Relaxed surfaces of AgSc31Se32S16 (C2/m)

Miller indices refer to the conventional cell with roughly a = 13.1 Å, b = 22.9 Å, c = 13.0 Å, beta = 107.8°. A slab's termination, or an adsorbate's site, needn't be the most stable one. Unless it was free, the lattice is the bulk crystal's, which may come from another functional.

A (010) slab (1 Ag, 16 S, 31 Sc and 32 Se atoms), relaxed in r2SCAN with the first 24 atoms held:
80
Lattice="13.0245 0 0 -3.9833 12.4797 0 0 0 24.404" pbc="T T F"
Sc 0 0 11.189
Sc 6.512 0 11.209
Se 4.349 1.591 11.215
Se 10.869 1.589 11.215
Se 0.144 4.613 11.24
Se 6.656 4.639 11.228
Sc -1.992 6.24 11.203
Sc 4.521 6.24 11.192
Se 2.385 7.84 11.228
Se 8.897 7.866 11.24
Se -1.828 10.891 11.215
Se 4.692 10.889 11.215
Se 7.626 1.539 13.178
Sc 5.477 3.112 13.205
Sc 11.921 3.111 13.24
Se 3.342 4.722 13.177
Se 9.839 4.773 13.165
Se -0.798 7.707 13.165
Se 5.7 7.758 13.177
Sc -2.88 9.369 13.24
Sc 3.564 9.368 13.205
Se 1.416 10.941 13.178
Se 1.089 1.474 13.252
Se 7.953 11.005 13.252
Se 4.454 1.5 7.398
Se 10.968 1.499 7.395
Se 0.069 4.738 7.411
Se 6.585 4.745 7.411
Se 2.457 7.734 7.411
Se 8.973 7.742 7.411
Se -1.927 10.981 7.395
Se 4.587 10.979 7.398
Sc 0 0 7.747
Sc 6.512 0 7.745
Sc -1.992 6.24 7.749
Sc 4.521 6.24 7.745
Sc 9.765 0.004 9.272
Sc 5.516 3.121 9.273
Sc 12.022 3.121 9.28
Sc 1.263 6.23 9.295
Sc 7.778 6.249 9.295
Sc -2.98 9.358 9.28
Sc 3.526 9.359 9.273
Sc -0.724 12.476 9.272
S 1.08 1.468 9.374
S 7.59 1.469 9.366
S 3.439 4.77 9.366
S 9.947 4.774 9.367
S -0.906 7.706 9.367
S 5.603 7.71 9.366
S 1.451 11.011 9.366
S 7.961 11.012 9.374
S 4.403 1.641 15.036
S 10.731 1.728 14.978
S 6.535 4.603 15.045
S 2.506 7.877 15.045
S -1.69 10.752 14.978
S 4.638 10.838 15.036
Ag 0 0 15.106
Sc 6.512 0 15.131
Sc 2.227 3.118 15.134
Sc 8.71 3.194 15.136
S 0.029 4.528 15.069
Sc 4.521 6.24 15.129
S 9.012 7.952 15.069
Sc 0.331 9.286 15.136
Sc 6.814 9.362 15.134
Sc -1.992 6.24 15.152
Sc 11.905 3.018 16.621
Sc -2.864 9.462 16.621
Sc 5.469 3.109 16.663
Sc 3.572 9.37 16.663
Se 1.028 1.52 16.943
Se 8.013 10.96 16.943
Se 7.531 1.641 17.014
Se 3.403 4.611 17.011
Se 9.95 4.643 17.029
Se -0.909 7.836 17.029
Se 5.638 7.869 17.011
Se 1.511 10.839 17.014

A (10-1) slab (2 Ag, 32 S, 62 Sc and 64 Se atoms), relaxed in r2SCAN with the first 80 atoms held:
160
Lattice="15.4106 0 0 0 22.8582 0 0 0 23.1778" pbc="T T F"
Se 5.753 9.535 10.241
Se 5.753 13.324 10.241
Ag 7.641 0 10.348
Sc 11.496 0 10.322
Sc 15.347 0 10.348
Se 5.809 1.807 10.331
Se 13.426 1.883 10.283
Sc 7.641 3.871 10.348
Sc 15.347 3.867 10.348
S 5.871 5.71 10.312
S 13.577 5.715 10.318
Sc 7.641 7.573 10.348
Sc 15.347 7.578 10.348
Se 1.836 9.547 10.346
Se 13.447 9.547 10.349
Sc 3.808 11.429 10.253
Sc 7.641 11.429 10.348
Sc 15.347 11.429 10.348
Se 1.836 13.311 10.346
Se 13.447 13.311 10.349
Sc 7.641 15.286 10.348
Sc 15.347 15.28 10.348
S 5.871 17.148 10.312
S 13.577 17.143 10.318
Sc 7.641 18.987 10.348
Sc 15.347 18.991 10.348
Se 13.426 20.976 10.283
Se 5.809 21.051 10.331
Sc 3.787 0 10.374
Se 9.474 1.807 10.364
Se 1.857 1.883 10.412
S 1.706 5.715 10.377
S 9.411 5.71 10.384
Sc 11.474 11.429 10.442
S 1.706 17.143 10.377
S 9.411 17.148 10.384
Se 1.857 20.976 10.412
Se 9.474 21.051 10.364
Se 9.53 9.535 10.454
Se 9.53 13.324 10.454
S 3.912 11.429 12.724
S 11.612 0 12.93
Se 3.821 3.82 12.938
Se 11.482 3.845 12.937
Se 3.779 7.585 12.944
Sc 5.629 9.61 12.903
Sc 5.629 13.249 12.903
Se 3.779 15.273 12.944
Se 3.821 19.039 12.938
Se 11.482 19.013 12.937
S 3.97 0 12.972
S 15.151 0 12.955
Sc 13.375 1.855 12.957
Se 7.619 3.844 13.025
Se 15.303 3.831 13.016
Sc 1.855 5.695 12.976
Sc 5.699 5.715 12.985
Sc 9.543 5.734 12.993
Sc 13.404 5.715 12.985
Se 7.577 7.61 13.031
Se 11.505 7.598 12.953
Se 15.327 7.584 13.033
Sc 13.434 9.575 13.012
S 7.428 11.429 12.998
S 11.658 11.429 13.014
S 15.197 11.429 13.039
Sc 13.434 13.284 13.012
Se 7.577 15.249 13.031
Se 11.505 15.26 12.953
Se 15.327 15.274 13.033
Sc 5.699 17.144 12.985
Sc 9.543 17.124 12.993
Sc 13.404 17.144 12.985
Sc 1.855 17.163 12.976
Se 7.619 19.014 13.025
Se 15.303 19.027 13.016
Sc 13.375 21.004 12.957
Sc 5.769 1.819 13.066
Sc 5.769 21.039 13.066
S 7.486 0 13.245
S 8.173 0 6.961
Se 3.74 3.861 7.416
Se 11.433 3.865 7.375
Se 3.719 7.548 7.355
Se 11.437 7.553 7.405
Se 3.719 15.31 7.355
Se 11.437 15.305 7.405
Se 3.74 18.997 7.416
Se 11.433 18.993 7.375
Se 7.668 3.871 7.644
Se 15.391 3.859 7.637
Se 15.367 7.545 7.626
Se 7.695 7.564 7.633
Se 7.695 15.294 7.633
Se 15.367 15.313 7.626
Se 7.668 18.987 7.644
Se 15.391 18.999 7.637
Sc 9.64 1.759 7.69
S 3.581 11.429 7.709
Sc 9.64 21.099 7.69
S 0.224 0 7.759
Sc 1.933 1.816 7.841
Sc 5.564 5.72 7.846
Sc 1.88 9.616 7.78
S 0.159 11.429 7.757
S 7.952 11.429 7.765
Sc 1.88 13.242 7.78
Sc 5.564 17.139 7.846
Sc 1.933 21.042 7.841
S 3.645 0 7.861
S 11.412 0 7.867
Sc 1.94 5.711 7.876
Sc 9.637 5.705 7.88
Sc 13.262 5.708 7.855
Sc 9.653 9.609 7.876
S 11.358 11.429 7.923
Sc 9.653 13.249 7.876
Sc 1.94 17.147 7.876
Sc 9.637 17.153 7.88
Sc 13.262 17.151 7.855
Sc 0.065 0 15.426
Sc 11.391 0 15.442
Sc 7.808 11.429 15.446
Sc 3.676 0 15.475
Sc 3.717 3.892 15.509
Sc 11.411 3.886 15.51
S 2.012 5.725 15.504
S 9.714 5.722 15.51
Sc 3.737 7.523 15.504
Sc 11.437 7.519 15.518
Sc 0.125 11.429 15.485
Sc 11.44 11.429 15.509
Sc 3.737 15.335 15.504
Sc 11.437 15.339 15.518
S 2.012 17.133 15.504
S 9.714 17.137 15.51
Sc 3.717 18.966 15.509
Sc 11.411 18.972 15.51
Sc 7.761 0 15.649
S 5.435 5.717 15.583
S 13.135 5.699 15.58
S 5.435 17.141 15.583
S 13.135 17.16 15.58
Se 13.366 1.841 15.669
Se 5.622 9.635 15.702
Se 13.411 9.577 15.735
Se 5.622 13.223 15.702
Se 13.411 13.282 15.735
Se 13.366 21.018 15.669
Se 5.625 1.863 15.784
Ag 3.787 11.429 15.809
Se 5.625 20.995 15.784
Se 1.883 1.847 15.92
Se 1.883 21.012 15.92
Se 9.633 1.848 16.041
Se 9.626 9.589 15.954
Se 9.626 13.269 15.954
Se 9.633 21.011 16.041
Se 1.996 9.652 16.06
Se 1.996 13.207 16.06

A (131) slab (2 Ag, 32 S, 62 Sc and 64 Se atoms), relaxed in r2SCAN with the first 80 atoms held:
160
Lattice="17.0671 0 0 -6.4319 20.0907 0 0 0 23.2921" pbc="T T F"
S 6.979 5.018 10.146
Se 8.615 8.326 10.15
S -1.588 5.024 10.175
Sc 9.442 5.718 10.175
Sc 0.854 5.786 10.245
S -4.802 15.077 10.179
S 3.707 15.088 10.192
Sc -2.364 15.831 10.242
Se 5.077 1.725 10.267
Se 13.634 1.654 10.282
Sc 7.654 2.45 10.285
Sc 16.187 2.45 10.285
Se 1.674 3.247 10.289
Se 10.23 3.176 10.304
Se 3.5 6.578 10.305
Se 12.034 6.603 10.314
Sc 6.052 7.448 10.287
Sc 14.589 7.467 10.305
Se 0.083 8.342 10.251
Sc 2.727 9.138 10.3
Sc 11.24 9.16 10.329
Se 1.895 11.668 10.283
Se 10.409 11.706 10.306
Sc 4.438 12.496 10.285
Sc 12.971 12.496 10.285
Se -1.534 13.285 10.265
Se 6.98 13.323 10.288
Sc 6.148 15.853 10.271
Se 8.792 16.65 10.32
Sc 2.823 17.544 10.284
Sc 11.353 17.524 10.265
Se -3.159 18.388 10.257
Se 5.375 18.413 10.266
Sc 8.021 19.205 10.326
S 5.168 9.903 10.379
S 13.678 9.914 10.392
Se 0.26 16.665 10.421
Sc -0.566 19.273 10.396
S 1.896 19.973 10.424
S 10.463 19.967 10.396
S 2.77 9.139 12.868
S 11.265 9.195 12.881
Sc 5.211 9.934 12.938
S 8.055 19.235 12.885
S -0.563 19.451 12.897
Se 10.997 0.702 13.035
Se 2.472 0.756 13.03
Sc 13.569 1.579 12.987
Sc 5.036 1.687 12.981
Se 7.614 2.537 12.961
Se 16.126 2.469 12.967
Sc 10.236 3.277 13.028
Se 0.866 5.846 13.006
Se 9.426 5.836 12.968
Sc 3.444 6.615 12.994
Sc 11.977 6.615 12.994
Se 6.022 7.385 12.982
Se 14.529 7.395 13.021
Sc 13.719 9.954 12.961
Se -0.726 10.694 13.028
Se 7.829 10.762 13.022
Sc 1.852 11.544 13.008
Sc 10.386 11.652 13.002
Se 4.415 12.475 12.959
Se 12.957 12.528 12.953
Sc -1.415 13.269 13.005
Sc 7.016 13.321 13.023
Se -2.225 15.881 12.998
Se 6.196 15.878 13.017
Ag 0.228 16.661 12.994
Sc 8.761 16.661 12.994
Se 2.681 17.44 12.991
Se 11.327 17.444 12.972
Sc 10.507 20.001 12.965
Sc 1.871 20.053 12.983
Sc 1.676 3.297 13.051
S 12.69 4.036 13.107
S 4.117 4.092 13.121
S 1.018 13.87 13.091
S 9.468 14.086 13.104
S 8.074 11.286 6.761
Se 12.881 4.015 7.131
S 11.263 0.833 7.234
Se 4.36 4.124 7.158
Se 1.083 14.111 7.151
S 2.723 0.932 7.261
S -0.534 10.935 7.295
Se 9.619 14.292 7.28
Se 7.714 2.418 7.55
Se 13.009 12.531 7.529
Se -0.784 2.469 7.555
S 0.766 5.718 7.642
Se 14.639 7.524 7.615
Se 6.185 7.622 7.638
Se 2.568 9.125 7.568
Se 10.885 9.224 7.636
Se 4.493 12.539 7.558
S 6.051 15.804 7.643
Se -5.607 17.598 7.591
Se 2.875 17.58 7.626
Se 7.907 19.138 7.608
Sc 5.089 1.62 7.667
Sc 13.618 1.553 7.656
Sc 10.413 3.184 7.701
Sc 1.89 3.287 7.695
Sc 6.93 5.008 7.696
Sc 15.342 5 7.722
S 9.407 5.494 7.651
Sc 0.049 8.45 7.688
Sc 1.834 11.625 7.674
Sc 10.322 11.786 7.662
Sc -1.361 13.293 7.676
Sc 7.134 13.425 7.664
Sc 3.568 15.071 7.743
Sc 12.164 15.091 7.725
S -2.415 15.766 7.66
Sc 5.378 18.494 7.691
Sc -3.153 18.55 7.698
Se -0.633 19.173 7.657
Ag 8.344 9.011 7.776
Sc 1.103 14.011 15.496
Sc 2.521 0.606 15.587
Sc 11.02 0.613 15.59
S 1.765 3.376 15.645
S 10.315 3.355 15.63
Sc 12.803 4.044 15.556
Sc 4.247 4.084 15.576
Sc 0.687 5.814 15.601
Sc 9.227 5.808 15.568
Sc 6.044 7.476 15.604
Sc 14.554 7.471 15.636
Sc -0.713 10.624 15.601
Sc 7.836 10.637 15.585
S -1.394 13.388 15.607
S 7.104 13.401 15.627
Sc 9.581 14.097 15.553
Sc -2.504 15.843 15.583
Sc 6.013 15.854 15.605
Se 0.169 16.628 15.634
Sc 2.809 17.521 15.604
Sc 11.38 17.515 15.591
Se 13.494 1.532 15.671
Se 4.955 1.593 15.697
Se 3.366 6.627 15.737
Se 11.896 6.589 15.732
Se 5.321 9.981 15.67
Se 13.829 9.982 15.687
Se 1.766 11.508 15.717
Se 10.298 11.596 15.679
Se 8.703 16.64 15.732
Se 2.071 20.02 15.712
Se 10.638 20.012 15.69
S -0.151 8.162 16.028
S 8.413 8.172 15.973
S -3.323 18.208 15.968
S 5.177 18.215 15.954
Se 6.777 5.01 16.142
Se 12.12 15.033 16.099
Se 15.301 4.998 16.154
Se 3.561 15.052 16.16

A (001) slab (1 Ag, 16 S, 31 Sc and 32 Se atoms), relaxed in r2SCAN with the first 28 atoms held:
80
Lattice="13.0999 0 0 6.55 11.4291 0 0 0 27.3503" pbc="T T F"
S 0.329 0 11.992
S 3.61 5.719 12.039
S 10.16 5.71 12.039
Se 10.213 1.807 12.078
Se 13.491 3.82 12.132
Se 6.941 7.61 12.132
Se 16.763 9.622 12.078
S 6.714 0 12.186
Se 3.624 1.894 12.176
Se 6.971 3.844 12.163
Se 13.521 7.585 12.163
Se 10.174 9.535 12.176
Sc 4.787 0 13.735
Sc 11.447 0 13.68
Sc 8.137 5.734 13.692
Sc 14.687 5.695 13.692
Se 12.622 1.883 15.212
Se 2.784 3.831 15.249
Se 9.333 3.845 15.22
Se 9.334 7.598 15.249
Se 15.883 7.584 15.22
Se 6.072 9.546 15.212
S 9.415 0 15.321
Se 6.032 1.882 15.268
Se 12.582 9.547 15.268
S 2.825 0 15.408
S 6.134 5.714 15.354
S 12.684 5.715 15.354
Sc 0.49 0 7.852
Sc 6.82 0 8.088
S 11.556 0 8.92
Se 1.604 1.901 8.952
Se 11.317 3.783 9.03
Se 4.767 7.646 9.03
Se 8.154 9.528 8.952
Se 8.088 1.862 9.082
Se 4.829 3.718 9.082
Se 11.379 7.711 9.082
Se 14.638 9.567 9.082
S 4.794 0 9.208
S 8.064 5.726 9.161
S 14.614 5.703 9.161
Sc 12.404 1.956 10.534
Sc 2.637 3.952 10.527
Sc 9.169 3.988 10.531
Sc 5.907 5.711 10.462
Sc 12.457 5.718 10.462
Sc 15.719 7.441 10.531
Sc 9.187 7.477 10.527
Sc 5.854 9.473 10.534
Ag 9.159 0 10.583
Sc 2.528 0 10.743
Sc 5.824 1.933 10.783
Sc 12.374 9.496 10.783
Sc 3.946 5.716 16.649
Sc 10.496 5.713 16.649
Sc 7.19 3.718 16.737
Sc 13.739 3.723 16.738
Sc 7.189 7.706 16.738
Sc 13.74 7.711 16.737
Sc 10.408 1.744 16.833
Sc 16.958 9.685 16.833
Sc 0.578 0 16.928
Sc 7.118 0 16.927
Sc 3.851 1.747 16.903
Sc 10.401 9.682 16.903
S 11.51 0 18.206
S 8.242 5.712 18.227
S 14.792 5.717 18.227
S 4.974 0 18.257
Se 8.261 1.95 18.327
Se 14.811 9.479 18.327
Se 1.676 1.957 18.357
Se 4.96 3.846 18.431
Se 11.504 3.831 18.406
Se 4.954 7.598 18.406
Se 11.51 7.583 18.431
Se 8.226 9.472 18.357
Sc 6.223 5.728 19.388
Sc 12.773 5.701 19.388
